Relaxed surfaces of NbWC2 (P63/mmc)

Miller indices refer to the conventional cell with roughly a = 3.0 Å, c = 10.7 Å. A slab's termination, or an adsorbate's site, needn't be the most stable one. Unless it was free, the lattice is the bulk crystal's, which may come from another functional.

A (10-10) slab (16 C, 8 Nb and 8 W atoms), relaxed in r2SCAN:
32
Lattice="3.0659 0 0 0 10.5508 0 0 0 26.2855" pbc="T T F"
W 1.533 7.913 7.726
C 0 6.555 8.25
C 0 9.271 8.25
Nb 1.533 5.304 9.225
Nb 1.533 10.523 9.225
C 0 1.358 9.945
C 0 3.917 9.945
W 0 7.913 10.119
W 1.533 2.638 10.85
C 1.533 6.58 10.914
C 1.533 9.247 10.914
Nb 0 0.076 11.818
Nb 0 5.199 11.818
C 1.533 1.364 12.719
C 1.533 3.911 12.719
W 1.533 7.913 12.707
W 0 2.638 13.579
C 0 6.639 13.566
C 0 9.187 13.566
Nb 1.533 5.351 14.468
Nb 1.533 10.475 14.468
C 0 1.304 15.372
C 0 3.971 15.372
W 0 7.913 15.436
W 1.533 2.638 16.166
C 1.533 6.634 16.341
C 1.533 9.193 16.341
Nb 0 0.028 17.06
Nb 0 5.247 17.06
C 1.533 1.279 18.035
C 1.533 3.996 18.035
W 0 2.638 18.559

A (10-13) slab (40 C, 20 Nb and 20 W atoms), relaxed in r2SCAN:
80
Lattice="6.1317 0 0 1.5329 13.2199 0 0 0 25.3752" pbc="T T F"
Nb 1.533 13.111 7.643
C 1.533 10.944 7.893
C 4.596 10.788 8.119
C 3.068 4.171 8.195
C 6.131 4.224 8.167
W 1.508 2.802 8.515
W 4.626 2.784 8.514
Nb 4.595 5.766 8.498
Nb 1.524 5.872 8.515
C 3.067 7.44 8.489
C 6.129 7.438 8.501
C 1.534 0.577 8.803
C 4.596 0.567 8.804
W 4.594 8.903 8.809
W 1.533 9.093 8.794
Nb 3.113 11.565 9.307
Nb 6.077 11.557 9.306
C 3.046 9.466 10.176
C 6.151 9.469 10.179
W 3.067 0.95 10.327
W 6.13 1.012 10.411
C 1.543 2.562 10.515
C 4.588 2.564 10.515
Nb 3.06 4.176 10.51
Nb 6.135 4.172 10.488
C 1.529 5.829 10.638
C 4.598 5.826 10.633
W 3.052 7.374 10.805
W 6.143 7.374 10.804
C 4.601 12.142 10.956
C 1.532 12.157 11.013
Nb 1.541 10.128 11.613
Nb 4.593 10.064 11.597
C 1.527 7.88 12.265
C 4.604 7.879 12.258
W 3.07 12.659 12.501
W 6.129 12.655 12.503
C 3.067 0.977 12.569
C 6.131 0.973 12.604
Nb 1.533 2.611 12.688
Nb 4.599 2.611 12.688
C 3.066 4.248 12.771
C 6.131 4.244 12.807
W 1.529 5.782 12.874
W 4.601 5.786 12.873
C 3.072 10.561 13.11
C 6.127 10.562 13.117
Nb 3.058 8.313 13.762
Nb 6.137 8.377 13.778
C 3.066 6.284 14.362
C 6.13 6.299 14.42
W 1.547 11.067 14.571
W 4.587 11.067 14.572
C 3.07 12.612 14.738
C 6.132 12.615 14.743
Nb 3.062 1.049 14.887
Nb 6.138 1.045 14.866
C 1.523 2.659 14.86
C 4.61 2.657 14.86
W 3.067 4.209 14.964
W 6.131 4.271 15.048
C 1.553 8.975 15.199
C 4.58 8.972 15.197
Nb 1.486 6.876 16.068
Nb 4.654 6.884 16.069
C 1.532 4.644 16.573
C 4.601 4.654 16.571
W 3.065 9.348 16.581
W 6.136 9.538 16.566
W 1.558 2.419 16.86
W 4.571 2.438 16.861
C 1.532 11.001 16.887
C 4.602 11.003 16.874
Nb 3.075 12.569 16.86
Nb 6.136 12.675 16.877
C 3.066 0.997 17.208
C 6.129 1.05 17.18
C 6.134 7.653 17.256
C 3.066 7.497 17.482
Nb 3.066 5.33 17.732

A (10-11) slab (32 C, 16 Nb and 16 W atoms), relaxed in r2SCAN:
64
Lattice="6.1317 0 0 1.5329 10.8798 0 0 0 25.0793" pbc="T T F"
Nb 6.132 0.236 7.592
W 3.042 8.006 7.897
W 6.151 8.01 7.897
C 1.532 6.567 8.085
C 4.597 6.564 8.057
C 1.49 1.154 8.538
C 4.64 1.159 8.539
Nb 6.127 5.155 8.739
C 1.533 9.244 8.694
Nb 3.071 5.125 8.756
C 4.598 9.118 8.794
C 1.529 3.623 9.132
C 4.6 3.624 9.119
W 3.064 2.089 9.663
W 6.131 2.23 9.772
Nb 3.093 10.239 9.865
Nb 6.105 10.243 9.863
W 1.533 7.496 10.243
W 4.599 7.433 10.272
C 3.056 5.959 10.706
C 6.143 5.965 10.7
C 3.064 0.439 11.109
C 6.131 0.429 11.153
Nb 1.529 4.391 11.233
Nb 4.599 4.39 11.243
C 3.06 8.509 11.373
C 6.137 8.51 11.371
C 3.066 2.924 11.785
C 6.131 2.926 11.834
W 1.539 1.483 12.302
W 4.591 1.486 12.307
Nb 1.531 9.586 12.534
Nb 4.6 9.582 12.545
W 3.06 6.805 12.777
W 6.139 6.802 12.772
C 4.599 5.362 13.246
C 1.533 5.364 13.294
C 3.071 10.659 13.707
C 6.127 10.658 13.709
Nb 3.07 3.897 13.847
Nb 6.131 3.898 13.836
C 4.599 7.859 13.926
C 1.534 7.849 13.97
C 1.543 2.329 14.373
C 4.588 2.323 14.379
W 3.066 0.792 14.837
W 6.132 0.855 14.807
Nb 3.038 8.929 15.214
Nb 6.159 8.925 15.216
W 4.6 6.058 15.308
W 1.535 6.199 15.416
C 3.07 4.665 15.948
C 6.13 4.664 15.961
Nb 4.604 3.133 16.34
Nb 1.528 3.163 16.324
C 1.533 10.05 16.286
C 4.599 9.924 16.385
C 3.108 7.134 16.541
C 6.09 7.129 16.541
C 3.066 1.721 16.994
C 6.133 1.724 17.023
W 1.556 0.282 17.182
W 4.579 0.278 17.182
Nb 4.598 8.051 17.487

A (20-21) slab (32 C, 16 Nb and 16 W atoms), relaxed in r2SCAN with the first 27 atoms held:
64
Lattice="3.0659 0 0 1.5329 21.2681 0 0 0 26.854" pbc="T T F"
W 3.066 17.878 11.342
Nb 3.066 4.571 11.451
W 1.533 12.533 11.561
C 1.533 0.563 11.839
Nb 3.066 9.805 12.11
C 1.533 16.487 12.059
C 1.533 3.124 12.161
C 1.533 19.047 12.381
W 1.533 7.078 12.659
Nb 3.066 15.04 12.768
W 3.066 1.733 12.878
C 1.533 11.032 13.156
C 3.066 5.687 13.376
Nb 3.066 20.274 13.427
C 1.533 13.592 13.478
C 3.066 8.247 13.698
W 1.533 17.546 13.976
Nb 1.533 4.24 14.086
W 3.066 12.201 14.195
C 3.066 0.232 14.473
Nb 1.533 9.474 14.744
C 3.066 16.155 14.693
C 3.066 2.792 14.795
C 3.066 18.716 15.015
W 3.066 6.746 15.293
Nb 1.533 14.708 15.403
W 1.533 1.402 15.513
W 1.533 7.709 7.719
C 3.066 6.284 8.059
Nb 3.066 20.939 8.321
C 3.066 8.995 8.403
Nb 1.533 4.92 8.882
W 1.533 18.183 8.952
C 3.066 0.913 9.063
C 3.066 16.739 9.295
C 3.066 3.463 9.45
Nb 1.533 10.116 9.537
C 3.066 19.394 9.775
W 3.066 7.404 10.082
W 1.533 2.062 10.183
Nb 1.533 15.417 10.191
C 3.066 11.383 10.466
C 1.533 6 10.71
C 3.066 13.951 10.791
Nb 1.533 20.613 10.77
C 1.533 8.612 11.039
C 3.066 10.664 15.813
C 1.533 5.361 16.065
C 3.066 13.268 16.143
Nb 1.533 19.85 16.3
C 1.533 7.894 16.388
Nb 3.066 3.91 16.636
W 3.066 17.173 16.599
W 1.533 11.855 16.773
C 3.066 21.149 17.171
Nb 3.066 9.151 17.312
C 1.533 15.735 17.4
C 1.533 2.568 17.485
C 1.533 18.22 17.472
W 3.066 1.153 17.865
Nb 3.066 14.321 17.978
C 1.533 10.265 18.446
C 1.533 12.956 18.794
W 3.066 11.544 19.15
